Relaxed structures from a DFT study of an adlayer of PF3 on Mo(110)

They can include metastable forms and reference structures, such as a clean host or a free molecule. Learned potentials proposed many of the starting structures, and made any amorphous part.

A slab (F15Mo64P5), relaxed in rev-vdW-DF2 with the first 32 atoms held:
84
Lattice="10.9074 0 0 -3.6358 10.2836 0 0 0 22.5" pbc="T T F"
Mo 0 0 6
Mo 2.727 0 6
Mo 5.454 0 6
Mo 8.181 0 6
Mo -0.909 2.571 6
Mo 1.818 2.571 6
Mo 4.545 2.571 6
Mo 7.272 2.571 6
Mo -1.818 5.142 6
Mo 0.909 5.142 6
Mo 3.636 5.142 6
Mo 6.363 5.142 6
Mo -2.727 7.713 6
Mo 0 7.713 6
Mo 2.727 7.713 6
Mo 5.454 7.713 6
Mo 0.909 1.285 8.226
Mo 3.636 1.285 8.226
Mo 6.363 1.285 8.226
Mo 9.089 1.285 8.226
Mo 0 3.856 8.226
Mo 2.727 3.856 8.226
Mo 5.454 3.856 8.226
Mo 8.181 3.856 8.226
Mo -0.909 6.427 8.226
Mo 1.818 6.427 8.226
Mo 4.545 6.427 8.226
Mo 7.272 6.427 8.226
Mo -1.818 8.998 8.226
Mo 0.909 8.998 8.226
Mo 3.636 8.998 8.226
Mo 6.363 8.998 8.226
Mo 7.273 2.567 10.412
Mo 0.895 5.124 10.444
Mo 5.438 7.696 10.44
Mo 0.007 0.017 10.456
Mo 8.181 0.005 10.49
Mo 1.832 2.564 10.478
Mo 4.566 2.582 10.453
Mo 9.992 2.566 10.481
Mo 3.628 5.143 10.475
Mo 6.369 5.14 10.476
Mo -1.809 5.157 10.459
Mo 0.004 7.713 10.478
Mo 2.735 7.728 10.45
Mo 8.175 7.718 10.482
Mo -0.915 10.268 10.465
Mo 1.793 10.266 10.459
Mo 0.886 1.295 12.619
Mo 9.096 1.294 12.64
Mo 0.045 3.849 12.606
Mo 2.74 3.879 12.618
Mo 5.465 3.868 12.608
Mo -0.914 6.43 12.631
Mo 1.85 6.446 12.642
Mo 4.55 6.435 12.603
Mo 7.242 6.414 12.615
Mo -1.785 8.982 12.618
Mo 0.918 9.016 12.636
Mo 3.644 8.995 12.612
Mo 6.351 9.008 12.647
Mo 3.647 1.277 12.671
Mo 6.39 1.32 12.653
Mo 8.198 3.914 12.658
P 9.056 4.541 14.722
P 2.853 1.67 14.834
P 1.929 6.951 14.939
P 7.056 8.697 14.851
P 6.781 1.327 14.981
F -1.288 6.088 15.005
F 1.248 1.45 15.114
F -2.237 8.846 15.132
F -0.458 3.873 15.251
F 8.279 1.457 15.541
F 2.914 3.104 15.537
F 1.005 8.124 15.525
F 6.909 7.308 15.621
F 3.283 7.445 15.623
F 6.379 0.084 15.876
F 6.145 2.443 15.914
F 1.558 5.869 16.03
F 3.324 0.833 16.088
F 8.319 4.456 16.122
F 6.622 9.614 16.062

A slab (F15Mo64P5), relaxed in rev-vdW-DF2 with the first 32 atoms held:
84
Lattice="10.9074 0 0 -3.6358 10.2836 0 0 0 22.5" pbc="T T F"
Mo 0 0 6
Mo 2.727 0 6
Mo 5.454 0 6
Mo 8.181 0 6
Mo -0.909 2.571 6
Mo 1.818 2.571 6
Mo 4.545 2.571 6
Mo 7.272 2.571 6
Mo -1.818 5.142 6
Mo 0.909 5.142 6
Mo 3.636 5.142 6
Mo 6.363 5.142 6
Mo -2.727 7.713 6
Mo 0 7.713 6
Mo 2.727 7.713 6
Mo 5.454 7.713 6
Mo 0.909 1.285 8.226
Mo 3.636 1.285 8.226
Mo 6.363 1.285 8.226
Mo 9.089 1.285 8.226
Mo 0 3.856 8.226
Mo 2.727 3.856 8.226
Mo 5.454 3.856 8.226
Mo 8.181 3.856 8.226
Mo -0.909 6.427 8.226
Mo 1.818 6.427 8.226
Mo 4.545 6.427 8.226
Mo 7.272 6.427 8.226
Mo -1.818 8.998 8.226
Mo 0.909 8.998 8.226
Mo 3.636 8.998 8.226
Mo 6.363 8.998 8.226
Mo -0.898 2.591 10.44
Mo 4.549 2.571 10.412
Mo 0.012 7.732 10.444
Mo 5.456 0.008 10.482
Mo 10.901 0.003 10.482
Mo 1.821 2.565 10.475
Mo 7.267 2.568 10.491
Mo 0.906 5.148 10.475
Mo 3.632 5.118 10.453
Mo 9.077 5.129 10.45
Mo 6.371 5.171 10.459
Mo -2.726 7.708 10.478
Mo 2.737 7.702 10.478
Mo 5.466 7.723 10.464
Mo -0.92 10.27 10.459
Mo 4.531 10.271 10.456
Mo 0.911 1.318 12.615
Mo 6.357 1.276 12.641
Mo 9.077 1.293 12.648
Mo -0.005 3.849 12.603
Mo 2.719 3.842 12.608
Mo 8.186 3.85 12.612
Mo -0.916 6.39 12.641
Mo 1.801 6.407 12.618
Mo 7.258 6.413 12.636
Mo -1.823 9.001 12.63
Mo 0.932 8.957 12.607
Mo 3.619 9.016 12.619
Mo 6.388 8.973 12.618
Mo 3.586 1.25 12.658
Mo 5.43 3.82 12.653
Mo 4.556 6.419 12.67
P 3.284 0.226 14.718
P 3.918 7.032 14.833
P 9.608 0.73 14.85
P -1.375 6.146 14.935
P 5.565 3.43 14.977
F -1.624 9.465 15.004
F 3.594 8.618 15.118
F 6.367 9.442 15.131
F 0.743 9.411 15.237
F 5.943 1.967 15.521
F 2.584 6.496 15.532
F 8.109 6.614 15.511
F -0.036 1.33 15.617
F -1.381 4.706 15.622
F 4.307 3.65 15.919
F 6.609 4.212 15.875
F -0.493 6.866 16.032
F 8.602 0.837 16.064
F 3.129 0.94 16.124
F 4.861 6.859 16.09

A slab (F15Mo64P5), relaxed in rev-vdW-DF2 with the first 32 atoms held:
84
Lattice="10.9074 0 0 -3.6358 10.2836 0 0 0 22.5" pbc="T T F"
Mo 0 0 6
Mo 2.727 0 6
Mo 5.454 0 6
Mo 8.181 0 6
Mo -0.909 2.571 6
Mo 1.818 2.571 6
Mo 4.545 2.571 6
Mo 7.272 2.571 6
Mo -1.818 5.142 6
Mo 0.909 5.142 6
Mo 3.636 5.142 6
Mo 6.363 5.142 6
Mo -2.727 7.713 6
Mo 0 7.713 6
Mo 2.727 7.713 6
Mo 5.454 7.713 6
Mo 0.909 1.285 8.226
Mo 3.636 1.285 8.226
Mo 6.363 1.285 8.226
Mo 9.089 1.285 8.226
Mo 0 3.856 8.226
Mo 2.727 3.856 8.226
Mo 5.454 3.856 8.226
Mo 8.181 3.856 8.226
Mo -0.909 6.427 8.226
Mo 1.818 6.427 8.226
Mo 4.545 6.427 8.226
Mo 7.272 6.427 8.226
Mo -1.818 8.998 8.226
Mo 0.909 8.998 8.226
Mo 3.636 8.998 8.226
Mo 6.363 8.998 8.226
Mo -0.898 2.591 10.44
Mo 4.549 2.571 10.412
Mo 0.012 7.732 10.445
Mo 5.456 0.007 10.481
Mo 10.901 0.003 10.482
Mo 1.821 2.565 10.475
Mo 7.267 2.568 10.49
Mo 0.906 5.148 10.475
Mo 3.632 5.118 10.453
Mo 9.077 5.129 10.45
Mo 6.371 5.171 10.459
Mo -2.726 7.709 10.478
Mo 2.737 7.702 10.478
Mo 5.466 7.723 10.464
Mo -0.92 10.27 10.459
Mo 4.531 10.272 10.456
Mo 0.912 1.317 12.615
Mo 6.357 1.276 12.64
Mo 9.077 1.293 12.648
Mo -0.005 3.849 12.603
Mo 2.719 3.842 12.608
Mo 8.186 3.85 12.611
Mo -0.916 6.392 12.642
Mo 1.801 6.407 12.617
Mo 7.259 6.412 12.635
Mo -1.822 9.002 12.632
Mo 0.932 8.958 12.606
Mo 3.619 9.016 12.619
Mo 6.389 8.973 12.619
Mo 3.586 1.25 12.658
Mo 5.43 3.82 12.653
Mo 4.557 6.42 12.671
P 3.286 0.233 14.723
P 3.929 7.034 14.837
P 9.607 0.732 14.851
P -1.342 6.147 14.944
P 5.573 3.44 14.978
F -1.618 9.467 15.009
F 3.597 8.619 15.118
F 6.367 9.444 15.132
F 0.748 9.429 15.252
F 5.945 1.979 15.528
F 2.604 6.492 15.546
F 8.157 6.617 15.546
F -0.038 1.334 15.618
F -1.338 4.705 15.627
F 4.32 3.672 15.925
F 6.627 4.222 15.865
F -0.437 6.863 16.025
F 8.6 0.838 16.064
F 3.12 0.957 16.122
F 4.883 6.872 16.086

A slab (F15Mo64P5), relaxed in rev-vdW-DF2 with the first 32 atoms held:
84
Lattice="10.9074 0 0 -3.6358 10.2836 0 0 0 22.5" pbc="T T F"
Mo 0 0 6
Mo 2.727 0 6
Mo 5.454 0 6
Mo 8.181 0 6
Mo -0.909 2.571 6
Mo 1.818 2.571 6
Mo 4.545 2.571 6
Mo 7.272 2.571 6
Mo -1.818 5.142 6
Mo 0.909 5.142 6
Mo 3.636 5.142 6
Mo 6.363 5.142 6
Mo -2.727 7.713 6
Mo 0 7.713 6
Mo 2.727 7.713 6
Mo 5.454 7.713 6
Mo 0.909 1.285 8.226
Mo 3.636 1.285 8.226
Mo 6.363 1.285 8.226
Mo 9.089 1.285 8.226
Mo 0 3.856 8.226
Mo 2.727 3.856 8.226
Mo 5.454 3.856 8.226
Mo 8.181 3.856 8.226
Mo -0.909 6.427 8.226
Mo 1.818 6.427 8.226
Mo 4.545 6.427 8.226
Mo 7.272 6.427 8.226
Mo -1.818 8.998 8.226
Mo 0.909 8.998 8.226
Mo 3.636 8.998 8.226
Mo 6.363 8.998 8.226
Mo 2.739 0.019 10.444
Mo 3.64 5.142 10.413
Mo -1.808 5.162 10.441
Mo 8.193 0.01 10.464
Mo 1.807 2.558 10.459
Mo 4.547 2.579 10.482
Mo 7.257 2.558 10.457
Mo 9.991 2.574 10.482
Mo 0.912 5.136 10.475
Mo 6.357 5.139 10.491
Mo -0.003 7.719 10.475
Mo 2.723 7.689 10.452
Mo 5.462 7.742 10.459
Mo 8.168 7.7 10.45
Mo -3.635 10.279 10.477
Mo 1.828 10.273 10.478
Mo 3.659 1.246 12.607
Mo 0.904 1.288 12.63
Mo 6.346 1.303 12.619
Mo 9.116 1.26 12.619
Mo 5.449 3.847 12.641
Mo 0.002 3.888 12.615
Mo 8.168 3.864 12.649
Mo -0.914 6.42 12.603
Mo 1.809 6.414 12.609
Mo 7.277 6.422 12.611
Mo -1.826 8.963 12.64
Mo 0.892 8.978 12.617
Mo 6.349 8.984 12.636
Mo 2.677 3.822 12.657
Mo 4.519 6.392 12.653
Mo 3.647 8.991 12.669
P 2.375 2.798 14.718
P 8.709 3.302 14.848
P 3.022 9.603 14.837
P -2.258 8.717 14.941
F 1.104 1.753 15.003
P 4.678 5.985 14.971
F 6.326 0.903 15.121
F 9.1 1.727 15.127
F 3.471 1.701 15.237
F 5.052 4.513 15.499
F 1.698 9.059 15.546
F 7.233 9.177 15.535
F -0.926 3.894 15.608
F -2.248 7.275 15.624
F 3.434 6.207 15.931
F 5.74 6.751 15.862
F -1.365 9.439 16.027
F 7.713 3.412 16.069
F 2.216 3.513 16.123
F 3.977 9.437 16.086

A slab (F18Mo64P6), relaxed in rev-vdW-DF2 with the first 32 atoms held:
88
Lattice="10.9074 0 0 -3.6358 10.2836 0 0 0 22.5" pbc="T T F"
Mo 0 0 6
Mo 2.727 0 6
Mo 5.454 0 6
Mo 8.181 0 6
Mo -0.909 2.571 6
Mo 1.818 2.571 6
Mo 4.545 2.571 6
Mo 7.272 2.571 6
Mo -1.818 5.142 6
Mo 0.909 5.142 6
Mo 3.636 5.142 6
Mo 6.363 5.142 6
Mo -2.727 7.713 6
Mo 0 7.713 6
Mo 2.727 7.713 6
Mo 5.454 7.713 6
Mo 0.909 1.285 8.226
Mo 3.636 1.285 8.226
Mo 6.363 1.285 8.226
Mo 9.089 1.285 8.226
Mo 0 3.856 8.226
Mo 2.727 3.856 8.226
Mo 5.454 3.856 8.226
Mo 8.181 3.856 8.226
Mo -0.909 6.427 8.226
Mo 1.818 6.427 8.226
Mo 4.545 6.427 8.226
Mo 7.272 6.427 8.226
Mo -1.818 8.998 8.226
Mo 0.909 8.998 8.226
Mo 3.636 8.998 8.226
Mo 6.363 8.998 8.226
Mo 7.286 2.58 10.443
Mo 0.898 5.13 10.443
Mo 8.172 7.724 10.415
Mo -3.622 10.276 10.412
Mo 1.817 10.263 10.45
Mo 2.733 0.021 10.46
Mo 8.185 0.002 10.492
Mo 1.824 2.59 10.469
Mo 4.547 2.57 10.482
Mo 10 2.562 10.482
Mo 3.627 5.148 10.481
Mo 6.351 5.125 10.465
Mo 9.082 5.15 10.477
Mo -0.002 7.708 10.482
Mo 2.737 7.727 10.454
Mo 5.44 7.694 10.477
Mo 3.647 1.27 12.617
Mo 9.098 1.286 12.612
Mo 2.737 3.843 12.635
Mo 8.18 3.84 12.623
Mo -0.029 3.896 12.603
Mo 5.437 3.863 12.607
Mo -0.898 6.444 12.617
Mo 4.55 6.412 12.628
Mo 0.917 9.002 12.609
Mo 3.614 9.006 12.647
Mo 0.953 1.304 12.675
Mo 6.369 1.298 12.659
Mo 1.81 6.447 12.655
Mo 7.257 6.419 12.662
Mo -1.788 9.018 12.67
Mo 6.379 9.004 12.653
P 1.055 2.381 14.726
P 7.478 5.628 14.854
P 5.665 9.164 14.878
P 6.127 1.545 15.011
F -0.009 3.616 15.015
F 8.278 4.191 15.022
P 2.14 6.519 15.008
P -1.378 9.193 14.999
F 2.377 3.28 15.109
F 4.037 9.116 15.068
F 3.084 0.137 15.59
F 5.125 2.633 15.605
F 3.581 6.113 15.574
F 6.236 5.18 15.728
F 9.505 0.15 15.799
F 2.013 7.867 15.816
F -0.577 8.054 15.759
F 5.641 0.341 15.907
F 7.371 1.931 15.908
F 1.285 5.65 16.009
F 8.273 6.332 16.023
F 5.918 8.075 15.998
F -2.554 9.268 16.06
F 0.894 1.791 16.183

A slab (F18Mo64P6), relaxed in rev-vdW-DF2 with the first 32 atoms held:
88
Lattice="10.9074 0 0 -3.6358 10.2836 0 0 0 22.5" pbc="T T F"
Mo 0 0 6
Mo 2.727 0 6
Mo 5.454 0 6
Mo 8.181 0 6
Mo -0.909 2.571 6
Mo 1.818 2.571 6
Mo 4.545 2.571 6
Mo 7.272 2.571 6
Mo -1.818 5.142 6
Mo 0.909 5.142 6
Mo 3.636 5.142 6
Mo 6.363 5.142 6
Mo -2.727 7.713 6
Mo 0 7.713 6
Mo 2.727 7.713 6
Mo 5.454 7.713 6
Mo 0.909 1.285 8.226
Mo 3.636 1.285 8.226
Mo 6.363 1.285 8.226
Mo 9.089 1.285 8.226
Mo 0 3.856 8.226
Mo 2.727 3.856 8.226
Mo 5.454 3.856 8.226
Mo 8.181 3.856 8.226
Mo -0.909 6.427 8.226
Mo 1.818 6.427 8.226
Mo 4.545 6.427 8.226
Mo 7.272 6.427 8.226
Mo -1.818 8.998 8.226
Mo 0.909 8.998 8.226
Mo 3.636 8.998 8.226
Mo 6.363 8.998 8.226
Mo -0.909 2.57 10.416
Mo 6.341 5.125 10.448
Mo -0.917 10.257 10.448
Mo -0.004 0.011 10.475
Mo 5.467 0.02 10.457
Mo 1.819 2.566 10.495
Mo 4.546 2.584 10.465
Mo 7.284 2.57 10.476
Mo 3.618 5.133 10.453
Mo 9.085 5.141 10.495
Mo 0.927 5.167 10.453
Mo -2.714 7.717 10.464
Mo -0.002 7.692 10.453
Mo 2.728 7.714 10.484
Mo 5.469 7.731 10.457
Mo 4.537 10.272 10.459
Mo 0.914 1.267 12.633
Mo 6.364 1.307 12.608
Mo -0.024 3.821 12.626
Mo 2.717 3.889 12.641
Mo 5.478 3.865 12.596
Mo 8.162 3.854 12.634
Mo -0.873 6.429 12.64
Mo 1.814 6.421 12.633
Mo 4.516 6.433 12.642
Mo -1.817 9.024 12.595
Mo 0.925 8.973 12.642
Mo 6.383 9.006 12.607
Mo 9.058 1.24 12.677
Mo 3.663 1.299 12.667
Mo 7.277 6.457 12.667
Mo 3.651 9.019 12.669
P 8.528 0.482 14.821
P 3.615 2.09 14.861
P 8.046 6.686 14.857
P -0.204 3.572 14.969
P 4.559 6.225 15.004
P 0.736 8.934 15.008
F 3.934 9.402 14.985
F 2.933 3.573 15.092
F -1.235 6.533 15.085
F 7.903 8.05 15.648
F 0.304 2.25 15.692
F 4.943 2.4 15.663
F 9.284 3.617 15.687
F 5.232 4.949 15.662
F -0.683 9.133 15.684
F 3.199 6.134 15.805
F 1.118 7.618 15.796
F 7.673 1.312 15.87
F 0.52 4.596 15.931
F 5.242 7.3 15.943
F 1.525 9.936 15.943
F 5.965 10.238 15.866
F 2.839 1.434 16.066
F 7.689 5.747 16.072

A slab (F18Mo64P6), relaxed in rev-vdW-DF2 with the first 32 atoms held:
88
Lattice="10.9074 0 0 -3.6358 10.2836 0 0 0 22.5" pbc="T T F"
Mo 0 0 6
Mo 2.727 0 6
Mo 5.454 0 6
Mo 8.181 0 6
Mo -0.909 2.571 6
Mo 1.818 2.571 6
Mo 4.545 2.571 6
Mo 7.272 2.571 6
Mo -1.818 5.142 6
Mo 0.909 5.142 6
Mo 3.636 5.142 6
Mo 6.363 5.142 6
Mo -2.727 7.713 6
Mo 0 7.713 6
Mo 2.727 7.713 6
Mo 5.454 7.713 6
Mo 0.909 1.285 8.226
Mo 3.636 1.285 8.226
Mo 6.363 1.285 8.226
Mo 9.089 1.285 8.226
Mo 0 3.856 8.226
Mo 2.727 3.856 8.226
Mo 5.454 3.856 8.226
Mo 8.181 3.856 8.226
Mo -0.909 6.427 8.226
Mo 1.818 6.427 8.226
Mo 4.545 6.427 8.226
Mo 7.272 6.427 8.226
Mo -1.818 8.998 8.226
Mo 0.909 8.998 8.226
Mo 3.636 8.998 8.226
Mo 6.363 8.998 8.226
Mo 4.536 2.568 10.407
Mo 9.996 2.571 10.414
Mo 0.909 5.143 10.419
Mo 6.361 5.15 10.412
Mo 5.446 0 10.478
Mo 10.902 0.008 10.481
Mo 1.815 2.568 10.494
Mo 7.269 2.575 10.489
Mo -1.812 5.134 10.486
Mo 3.627 5.146 10.49
Mo -2.711 7.727 10.451
Mo 0.014 7.707 10.485
Mo 2.736 7.722 10.464
Mo 5.46 7.711 10.482
Mo -0.92 10.266 10.457
Mo 4.533 10.278 10.453
Mo 0.893 1.285 12.631
Mo 3.604 1.264 12.644
Mo 6.347 1.29 12.616
Mo 2.725 3.853 12.645
Mo 5.425 3.868 12.619
Mo 8.19 3.854 12.641
Mo -0.888 6.412 12.627
Mo 4.602 6.436 12.645
Mo 7.313 6.466 12.647
Mo -1.82 8.972 12.616
Mo 0.902 8.988 12.634
Mo 3.618 9.033 12.615
Mo 6.378 8.999 12.605
Mo 9.048 1.257 12.66
Mo -0.003 3.857 12.657
Mo 1.832 6.442 12.671
P 8.724 0.301 14.758
P 6.035 3.453 14.836
P 3.221 0.76 14.92
P 2.688 6.487 14.868
P 7.851 6.926 14.887
P 0.164 3.836 15.033
F 4.297 6.885 14.964
F 3.787 9.573 14.993
F 7.555 3.807 15.25
F -2.323 8.326 15.223
F 6.141 9.495 15.324
F 1.717 0.521 15.416
F 6.111 1.948 15.398
F 0.203 9.711 15.558
F 1.381 3.108 15.742
F -2.048 6.057 15.749
F 2.887 5.247 15.826
F -0.951 3.192 15.938
F 0.289 5.19 15.852
F 6.753 7.007 16.024
F 2.213 7.505 15.977
F 3.621 1.713 16.115
F 5.378 4.089 16.12
F 8.536 1.012 16.155

A slab (F18Mo64P6), relaxed in rev-vdW-DF2 with the first 32 atoms held:
88
Lattice="10.9074 0 0 -3.6358 10.2836 0 0 0 22.5" pbc="T T F"
Mo 0 0 6
Mo 2.727 0 6
Mo 5.454 0 6
Mo 8.181 0 6
Mo -0.909 2.571 6
Mo 1.818 2.571 6
Mo 4.545 2.571 6
Mo 7.272 2.571 6
Mo -1.818 5.142 6
Mo 0.909 5.142 6
Mo 3.636 5.142 6
Mo 6.363 5.142 6
Mo -2.727 7.713 6
Mo 0 7.713 6
Mo 2.727 7.713 6
Mo 5.454 7.713 6
Mo 0.909 1.285 8.226
Mo 3.636 1.285 8.226
Mo 6.363 1.285 8.226
Mo 9.089 1.285 8.226
Mo 0 3.856 8.226
Mo 2.727 3.856 8.226
Mo 5.454 3.856 8.226
Mo 8.181 3.856 8.226
Mo -0.909 6.427 8.226
Mo 1.818 6.427 8.226
Mo 4.545 6.427 8.226
Mo 7.272 6.427 8.226
Mo -1.818 8.998 8.226
Mo 0.909 8.998 8.226
Mo 3.636 8.998 8.226
Mo 6.363 8.998 8.226
Mo 4.536 2.568 10.407
Mo 9.996 2.571 10.415
Mo 0.91 5.143 10.419
Mo 6.361 5.149 10.412
Mo 5.447 0 10.478
Mo 10.902 0.008 10.481
Mo 1.815 2.568 10.494
Mo 7.269 2.575 10.49
Mo -1.812 5.134 10.486
Mo 3.627 5.146 10.49
Mo -2.711 7.727 10.452
Mo 0.014 7.707 10.485
Mo 2.737 7.722 10.464
Mo 5.461 7.711 10.482
Mo -0.92 10.266 10.457
Mo 4.534 10.278 10.453
Mo 0.894 1.285 12.63
Mo 3.603 1.263 12.645
Mo 6.347 1.29 12.617
Mo 2.725 3.852 12.645
Mo 5.425 3.868 12.619
Mo 8.19 3.853 12.642
Mo -0.886 6.411 12.626
Mo 4.603 6.436 12.645
Mo 7.313 6.465 12.646
Mo -1.821 8.972 12.617
Mo 0.902 8.987 12.635
Mo 3.617 9.033 12.615
Mo 6.378 8.998 12.606
Mo 9.048 1.257 12.66
Mo -0.003 3.856 12.658
Mo 1.832 6.442 12.672
P 8.725 0.295 14.754
P 6.04 3.45 14.832
P 3.231 0.755 14.921
P 2.693 6.477 14.867
P 7.857 6.922 14.885
P 0.166 3.828 15.033
F 4.301 6.878 14.964
F 3.788 9.565 14.99
F 7.564 3.803 15.239
F -2.317 8.322 15.219
F 6.143 9.484 15.312
F 1.732 0.509 15.428
F 6.12 1.946 15.395
F 0.224 9.709 15.555
F 1.382 3.095 15.738
F -2.039 6.052 15.741
F 2.895 5.232 15.818
F -0.949 3.183 15.939
F 0.295 5.179 15.856
F 6.762 7 16.026
F 2.218 7.489 15.981
F 3.634 1.71 16.115
F 5.391 4.085 16.12
F 8.541 0.999 16.156

A slab (F21Mo64P7), relaxed in rev-vdW-DF2 with the first 32 atoms held:
92
Lattice="10.9074 0 0 -3.6358 10.2836 0 0 0 22.5" pbc="T T F"
Mo 0 0 6
Mo 2.727 0 6
Mo 5.454 0 6
Mo 8.181 0 6
Mo -0.909 2.571 6
Mo 1.818 2.571 6
Mo 4.545 2.571 6
Mo 7.272 2.571 6
Mo -1.818 5.142 6
Mo 0.909 5.142 6
Mo 3.636 5.142 6
Mo 6.363 5.142 6
Mo -2.727 7.713 6
Mo 0 7.713 6
Mo 2.727 7.713 6
Mo 5.454 7.713 6
Mo 0.909 1.285 8.226
Mo 3.636 1.285 8.226
Mo 6.363 1.285 8.226
Mo 9.089 1.285 8.226
Mo 0 3.856 8.226
Mo 2.727 3.856 8.226
Mo 5.454 3.856 8.226
Mo 8.181 3.856 8.226
Mo -0.909 6.427 8.226
Mo 1.818 6.427 8.226
Mo 4.545 6.427 8.226
Mo 7.272 6.427 8.226
Mo -1.818 8.998 8.226
Mo 0.909 8.998 8.226
Mo 3.636 8.998 8.226
Mo 6.363 8.998 8.226
Mo 8.186 0.009 10.443
Mo 1.807 2.588 10.41
Mo 1.821 10.271 10.424
Mo 7.274 10.265 10.449
Mo 2.733 0.004 10.496
Mo 4.534 2.565 10.495
Mo 7.272 2.587 10.452
Mo 9.993 2.568 10.452
Mo -1.817 5.149 10.488
Mo 3.65 5.147 10.466
Mo 6.363 5.124 10.453
Mo 0.923 5.154 10.477
Mo -2.72 7.728 10.463
Mo -0.015 7.7 10.462
Mo 2.712 7.705 10.481
Mo 5.454 7.708 10.477
Mo 0.871 1.282 12.626
Mo 3.628 1.296 12.636
Mo 9.086 1.287 12.563
Mo 5.478 3.863 12.614
Mo -0.892 6.435 12.645
Mo 1.794 6.44 12.63
Mo 4.558 6.426 12.603
Mo -1.788 8.965 12.626
Mo 6.355 9.02 12.612
Mo 6.386 1.31 12.656
Mo 8.169 3.837 12.655
Mo -0.014 3.895 12.688
Mo 2.726 3.879 12.694
Mo 7.3 6.435 12.659
Mo 0.914 9.029 12.704
Mo 3.606 8.982 12.685
P 0.56 0.255 14.651
P 7.169 1.823 14.793
P 3.805 8.041 14.827
F 7.839 3.332 14.892
P 3.611 3.842 14.874
F 5.244 4.122 14.929
F 6.457 9.63 14.862
F 4.786 6.715 14.994
F -2.151 9.181 14.97
P 0.201 4.144 15.058
P 7.624 6.47 15.087
P 0.695 9.409 15.064
F 8.429 1.145 15.506
F -1.754 6.551 15.514
F 3.405 0.278 15.631
F 0.7 5.543 15.608
F 2.594 7.316 15.552
F 3.695 2.607 15.837
F 1.156 3.24 15.949
F -1.02 3.986 16.049
F 3.295 4.879 16.019
F 0.151 8.266 16.002
F 1.931 9.808 15.979
F 6.353 1.999 16.136
F 7.197 5.314 16.063
F 7.103 7.597 16.059
F 4.38 8.742 16.118
F 0.572 0.724 16.157

A slab (F21Mo64P7), relaxed in rev-vdW-DF2 with the first 32 atoms held:
92
Lattice="10.9074 0 0 -3.6358 10.2836 0 0 0 22.5" pbc="T T F"
Mo 0 0 6
Mo 2.727 0 6
Mo 5.454 0 6
Mo 8.181 0 6
Mo -0.909 2.571 6
Mo 1.818 2.571 6
Mo 4.545 2.571 6
Mo 7.272 2.571 6
Mo -1.818 5.142 6
Mo 0.909 5.142 6
Mo 3.636 5.142 6
Mo 6.363 5.142 6
Mo -2.727 7.713 6
Mo 0 7.713 6
Mo 2.727 7.713 6
Mo 5.454 7.713 6
Mo 0.909 1.285 8.226
Mo 3.636 1.285 8.226
Mo 6.363 1.285 8.226
Mo 9.089 1.285 8.226
Mo 0 3.856 8.226
Mo 2.727 3.856 8.226
Mo 5.454 3.856 8.226
Mo 8.181 3.856 8.226
Mo -0.909 6.427 8.226
Mo 1.818 6.427 8.226
Mo 4.545 6.427 8.226
Mo 7.272 6.427 8.226
Mo -1.818 8.998 8.226
Mo 0.909 8.998 8.226
Mo 3.636 8.998 8.226
Mo 6.363 8.998 8.226
Mo 8.186 0.008 10.443
Mo 1.807 2.588 10.411
Mo 1.822 10.27 10.424
Mo 7.275 10.264 10.449
Mo 2.733 0.004 10.495
Mo 4.534 2.565 10.495
Mo 7.273 2.586 10.452
Mo 9.994 2.567 10.453
Mo -1.816 5.148 10.488
Mo 3.651 5.147 10.466
Mo 6.364 5.123 10.453
Mo 0.923 5.154 10.477
Mo -2.719 7.727 10.463
Mo -0.014 7.699 10.462
Mo 2.712 7.705 10.481
Mo 5.454 7.707 10.477
Mo 0.872 1.28 12.628
Mo 3.63 1.295 12.636
Mo 9.087 1.286 12.562
Mo 5.479 3.862 12.613
Mo -0.89 6.433 12.646
Mo 1.795 6.439 12.631
Mo 4.559 6.425 12.604
Mo -1.786 8.963 12.625
Mo 6.356 9.018 12.611
Mo 6.386 1.309 12.657
Mo 8.171 3.836 12.654
Mo -0.013 3.893 12.689
Mo 2.728 3.878 12.694
Mo 7.301 6.434 12.659
Mo 0.915 9.029 12.704
Mo 3.607 8.98 12.686
P 0.563 0.248 14.651
P 7.176 1.821 14.791
P 3.808 8.038 14.827
F 7.845 3.331 14.89
P 3.617 3.837 14.873
F 5.25 4.12 14.927
F 6.461 9.622 14.862
F 4.79 6.714 14.995
F -2.147 9.172 14.964
P 0.208 4.132 15.061
P 7.629 6.464 15.087
P 0.696 9.405 15.066
F 8.44 1.145 15.499
F -1.748 6.538 15.512
F 3.403 0.267 15.638
F 0.706 5.528 15.616
F 2.599 7.31 15.553
F 3.705 2.598 15.831
F 1.167 3.224 15.945
F 3.301 4.869 16.022
F 0.156 8.257 16
F 1.932 9.805 15.979
F 6.366 1.994 16.139
F -1.01 3.966 16.054
F 7.2 5.309 16.063
F 7.114 7.592 16.062
F 4.381 8.741 16.118
F 0.579 0.712 16.158
